Relaxed structures from a DFT study of gaseous GaMe3(OH2); name: aquatrimethylgallium

They can include metastable forms and fragments. An ion may have rearranged or come apart. Learned potentials proposed many of the starting structures.

The neutral form of GaMe3(OH2) (3 C, 1 Ga, 11 H and 1 O atoms, singlet), relaxed in ωB97X-D3(BJ):
16
pbc="F F F"
Ga -0.126 -0.2 -0.159
C 1.56 -0.179 -1.213
H 1.901 0.844 -1.45
H 1.411 -0.693 -2.178
H 2.38 -0.709 -0.699
C -0.681 -1.865 0.748
H 0.178 -2.393 1.192
H -1.413 -1.669 1.548
H -1.156 -2.557 0.033
C -1.483 1.204 -0.536
H -1.029 2.175 -0.799
H -2.169 1.36 0.313
H -2.109 0.905 -1.394
O 0.766 0.904 1.599
H 0.299 1.749 1.649
H 1.673 1.124 1.346

The cation of GaMe3(OH2) (3 C, 1 Ga, 11 H and 1 O atoms, charge +1, doublet), relaxed in ωB97X-D3(BJ):
16
pbc="F F F"
Ga -0.416 -0.092 0.125
C 1.342 -0.202 -1.48
H 1.495 0.869 -1.645
H 0.773 -0.759 -2.233
H 2.082 -0.751 -0.889
C -0.301 -1.893 0.826
H 0.715 -2.13 1.174
H -1 -2.003 1.671
H -0.582 -2.622 0.052
C -1.468 1.324 -0.671
H -0.865 2.226 -0.853
H -2.301 1.584 0
H -1.891 0.991 -1.63
O 0.69 0.967 1.542
H 1.109 0.568 2.319
H 0.618 1.922 1.691

The anion of GaMe3(OH2) (3 C, 1 Ga, 11 H and 1 O atoms, charge -1, doublet), relaxed in ωB97X-D3(BJ):
16
pbc="F F F"
Ga 0.217 0.184 -0.309
C -0.789 -0.729 1.22
H -1.515 -0.054 1.709
H -0.062 -1.043 1.995
H -1.324 -1.637 0.888
C 1.177 1.838 0.382
H 1.728 2.361 -0.419
H 0.479 2.56 0.84
H 1.913 1.544 1.158
C 1.538 -1.118 -1.142
H 1.039 -2.027 -1.522
H 2.095 -0.664 -1.981
H 2.279 -1.435 -0.38
O -3.292 0.132 -0.999
H -2.386 0.386 -1.286
H -3.097 -0.297 -0.155
